Relaxed surfaces of ZrTa3N6 (P21/m)

Miller indices refer to the conventional cell with roughly a = 8.3 Å, b = 3.0 Å, c = 8.3 Å, beta = 90.3°. A slab's termination, or an adsorbate's site, needn't be the most stable one. Unless it was free, the lattice is the bulk crystal's, which may come from another functional.

A (10-1) slab with N2 beyond the crystal's formula (N50Ta24Zr8), relaxed in r2SCAN:
82
Lattice="6.0949 0 0 0 11.5509 0 0 0 27.1999" pbc="T T F"
N 0.759 5.604 7.889
N 2.278 11.32 8.118
N 5.339 11.32 8.119
N 0.761 8.434 8.197
N 3.808 8.305 8.258
N 2.3 2.62 8.659
N 5.318 2.62 8.658
Ta 0.761 3.937 8.864
Ta 2.273 9.5 8.86
Ta 5.343 9.498 8.859
Zr 0.761 0.794 9.109
Zr 3.809 0.755 9.094
Ta 3.81 3.83 9.212
Ta 0.761 6.754 9.457
N 2.382 5.285 9.741
N 5.236 5.284 9.746
Ta 3.81 6.951 9.736
N 0.763 10.399 10.171
N 3.807 10.405 10.181
N 2.281 7.988 10.465
N 5.337 7.989 10.463
N 3.806 3.346 11.041
N 0.762 3.463 10.957
N 2.281 1.03 11.156
N 5.336 1.033 11.153
N 0.763 6.172 11.726
N 3.807 6.187 11.815
Zr 2.282 10.399 11.762
Zr 5.335 10.394 11.759
Ta 2.268 4.644 11.941
Ta 5.345 4.638 11.967
Ta 0.759 1.817 12.275
Ta 3.808 1.742 12.372
Ta 2.279 7.417 12.637
Ta 5.34 7.409 12.642
N 0.762 8.903 12.598
N 3.808 8.904 12.594
N 0.751 3.73 13.265
N 3.821 3.725 13.278
N 0.748 11.287 13.254
N 3.822 11.295 13.253
N 2.274 1.809 13.922
N 5.344 1.804 13.935
N 2.272 5.79 13.947
N 5.347 5.798 13.946
N 2.286 8.181 14.606
N 5.332 8.182 14.602
Ta 0.755 9.676 14.558
Ta 3.816 9.668 14.563
Ta 2.287 3.792 14.828
Ta 5.335 3.717 14.925
Ta 0.75 0.896 15.233
Ta 3.827 0.89 15.259
Zr 0.76 6.69 15.441
Zr 3.813 6.686 15.438
N 2.288 10.897 15.385
N 5.331 10.913 15.473
N 0.759 4.501 16.047
N 3.814 4.504 16.043
N 5.333 2.071 16.243
N 2.289 2.188 16.159
N 0.758 9.096 16.737
N 3.814 9.096 16.735
N 2.288 6.679 17.019
N 5.332 6.686 17.029
N 3.713 0.249 17.459
N 0.859 0.25 17.454
Ta 2.285 10.134 17.464
Ta 5.334 10.331 17.743
Ta 2.285 1.704 17.988
Zr 5.333 4.74 18.09
Zr 2.286 4.779 18.106
Ta 5.334 1.597 18.336
Ta 0.751 7.587 18.341
Ta 3.821 7.585 18.34
N 0.777 2.914 18.542
N 3.795 2.914 18.541
N 2.286 8.78 18.942
N 5.334 8.651 19.003
N 0.755 5.765 19.081
N 3.817 5.765 19.082
N 5.336 11.481 19.311

A (10-1) slab with N4Ta3Zr beyond the crystal's formula (N46Ta24Zr8), relaxed in r2SCAN:
78
Lattice="6.0949 0 0 0 11.5509 0 0 0 26.2295" pbc="T T F"
N 0.762 9.461 7.614
N 2.304 6.851 7.907
N 5.319 6.852 7.907
N 3.808 0.507 8.248
N 0.763 0.597 8.354
Ta 2.197 10.662 8.617
Ta 5.422 10.661 8.617
Zr 2.262 4.885 8.687
Zr 5.356 4.88 8.69
N 0.762 3.262 8.833
N 3.809 3.283 8.829
Ta 0.763 7.801 8.819
Ta 3.812 7.477 9.031
Ta 2.313 1.791 9.217
Ta 5.304 1.789 9.216
N 3.81 9.502 9.32
N 0.763 9.632 9.908
N 0.766 5.641 9.992
N 3.808 5.668 9.974
N 2.309 0.056 10.501
N 5.31 0.055 10.5
N 2.254 7.68 10.603
N 5.368 7.678 10.599
N 2.282 2.467 11.175
N 5.336 2.454 11.176
Ta 0.753 3.955 11.203
Ta 3.82 3.97 11.207
Ta 2.264 9.546 11.434
Ta 5.356 9.547 11.431
Zr 0.765 0.986 11.936
Zr 3.805 0.983 11.92
Ta 0.762 6.792 11.942
Ta 3.81 6.831 12.01
N 2.294 5.206 12.16
N 5.325 5.211 12.176
N 0.76 10.401 12.611
N 3.81 10.42 12.583
N 2.285 8.078 12.944
N 5.335 8.078 12.941
N 0.76 3.311 13.289
N 3.81 3.312 13.285
N 2.284 0.97 13.647
N 5.335 0.989 13.619
N 0.77 6.179 14.054
N 3.801 6.184 14.07
Ta 2.285 4.559 14.22
Ta 5.333 4.598 14.288
Zr 2.29 10.407 14.31
Zr 5.329 10.404 14.294
Ta 0.739 1.843 14.799
Ta 3.831 1.844 14.795
Ta 2.275 7.419 15.022
Ta 5.342 7.435 15.026
N 0.759 8.936 15.053
N 3.813 8.923 15.055
N 0.727 3.712 15.63
N 3.841 3.71 15.626
N 0.785 11.335 15.73
N 3.785 11.334 15.728
N 5.329 5.749 16.238
N 5.332 1.758 16.321
N 2.287 5.722 16.255
N 2.285 1.888 16.909
Ta 0.79 9.601 17.014
Ta 3.782 9.599 17.012
Ta 2.282 3.913 17.199
Ta 5.332 3.589 17.411
N 2.286 8.107 17.401
N 5.333 8.128 17.396
Zr 0.739 6.51 17.54
Zr 3.832 6.505 17.543
Ta 0.673 0.729 17.613
Ta 3.898 0.728 17.612
N 5.332 10.793 17.875
N 2.287 10.883 17.982
N 0.776 4.537 18.322
N 3.791 4.539 18.322
N 5.333 1.929 18.615
